Relaxed crystal structures

LiRu2Al3 (Cmmm), relaxed in r2SCAN+rVV10:
{"group": "Cmmm", "cell": {"a": 4.2, "b": 12.793, "c": 3.003}, "sites": [["Li", "2a", 0, 0, 0], ["Ru", "4i", 0, 0.3419, 0], ["Al", "2c", 0.5, 0, 0.5], ["Al", "4j", 0, 0.178, 0.5]]}

LiPtAl2 (Fm-3m), relaxed in r2SCAN+rVV10:
{"group": "Fm-3m", "cell": {"a": 6.035}, "sites": [["Pt", "4a", 0, 0, 0], ["Li", "4b", 0.5, 0.5, 0.5], ["Al", "8c", 0.25, 0.25, 0.25]]}

LiRe2Al2 (I4/mmm), relaxed in r2SCAN+rVV10:
{"group": "I4/mmm", "cell": {"a": 2.994, "c": 15.801}, "sites": [["Li", "2a", 0, 0, 0], ["Al", "4e", 0, 0, 0.4008], ["Re", "4e", 0, 0, 0.2019]]}

LiReAl (P4/nmm), relaxed in r2SCAN+rVV10:
{"group": "P4/nmm", "origin": 2, "cell": {"a": 2.96, "c": 10.346}, "sites": [["Li", "2c", 0.25, 0.25, 0.0902], ["Al", "2c", 0.25, 0.25, 0.7364], ["Re", "2c", 0.25, 0.25, 0.4262]]}

LiReAl (P4/nmm), relaxed in r2SCAN:
{"group": "P4/nmm", "origin": 2, "cell": {"a": 2.966, "c": 10.398}, "sites": [["Li", "2c", 0.25, 0.25, 0.0913], ["Al", "2c", 0.25, 0.25, 0.7352], ["Re", "2c", 0.25, 0.25, 0.4266]]}

LiRu2Al3 (P4/mmm), relaxed in r2SCAN+rVV10:
{"group": "P4/mmm", "cell": {"a": 3.056, "c": 8.8}, "sites": [["Li", "1a", 0, 0, 0], ["Al", "2h", 0.5, 0.5, 0.1845], ["Ru", "2g", 0, 0, 0.3287], ["Al", "1d", 0.5, 0.5, 0.5]]}

LiReNiAl3 (P4mm), relaxed in r2SCAN+rVV10:
{"group": "P4mm", "cell": {"a": 3.013, "c": 8.878}, "sites": [["Li", "1a", 0, 0, 0], ["Al", "1b", 0.5, 0.5, 0.1785], ["Re", "1a", 0, 0, 0.3432], ["Al", "1b", 0.5, 0.5, 0.5134], ["Ni", "1a", 0, 0, 0.6746], ["Al", "1b", 0.5, 0.5, 0.8219]]}

LiRe2Al3 (P4/mmm), relaxed in r2SCAN+rVV10:
{"group": "P4/mmm", "cell": {"a": 3.13, "c": 8.745}, "sites": [["Li", "1a", 0, 0, 0], ["Re", "2g", 0, 0, 0.3377], ["Al", "1d", 0.5, 0.5, 0.5], ["Al", "2h", 0.5, 0.5, 0.178]]}

LiBaPt2Al2 (P-3m1), relaxed in r2SCAN+rVV10:
{"group": "P-3m1", "cell": {"a": 4.351, "c": 7.516}, "sites": [["Ba", "1a", 0, 0, 0], ["Li", "1b", 0, 0, 0.5], ["Pt", "2d", "1/3", "2/3", 0.3145], ["Al", "2d", "1/3", "2/3", 0.6476]]}

NaLiPt2Al2 (P-3m1), relaxed in r2SCAN+rVV10:
{"group": "P-3m1", "cell": {"a": 4.423, "c": 5.274}, "sites": [["Na", "1a", 0, 0, 0], ["Li", "1b", 0, 0, 0.5], ["Pt", "2d", "1/3", "2/3", 0.2052], ["Al", "2d", "1/3", "2/3", 0.6848]]}

LiCaPt2Al2 (P-3m1), relaxed in r2SCAN+rVV10:
{"group": "P-3m1", "cell": {"a": 4.309, "c": 6.683}, "sites": [["Ca", "1a", 0, 0, 0], ["Li", "1b", 0, 0, 0.5], ["Pt", "2d", "1/3", "2/3", 0.2912], ["Al", "2d", "1/3", "2/3", 0.6678]]}

LiRaPt2Al2 (P-3m1), relaxed in r2SCAN+rVV10:
{"group": "P-3m1", "cell": {"a": 4.363, "c": 7.699}, "sites": [["Ra", "1a", 0, 0, 0], ["Li", "1b", 0, 0, 0.5], ["Pt", "2d", "1/3", "2/3", 0.3175], ["Al", "2d", "1/3", "2/3", 0.6418]]}

LiAlSi (F-43m), relaxed in r2SCAN+rVV10:
{"group": "F-43m", "cell": {"a": 5.909}, "sites": [["Al", "4a", 0, 0, 0], ["Li", "4b", 0.5, 0.5, 0.5], ["Si", "4c", 0.25, 0.25, 0.25]]}

LiRaPt2Al2 (P63/mmc), relaxed in r2SCAN+rVV10:
{"group": "P6_3/mmc", "cell": {"a": 4.363, "c": 15.438}, "sites": [["Li", "2a", 0, 0, 0], ["Ra", "2b", 0, 0, 0.25], ["Pt", "4f", "1/3", "2/3", 0.9098], ["Al", "4f", "1/3", "2/3", 0.0714]]}

LiRaPt2Al2 (Cmmm), relaxed in r2SCAN+rVV10:
{"group": "Cmmm", "cell": {"a": 5.639, "b": 11.161, "c": 4.046}, "sites": [["Ra", "2a", 0, 0, 0], ["Li", "2c", 0.5, 0, 0.5], ["Pt", "4i", 0, 0.3059, 0], ["Al", "4f", 0.25, 0.25, 0.5]]}
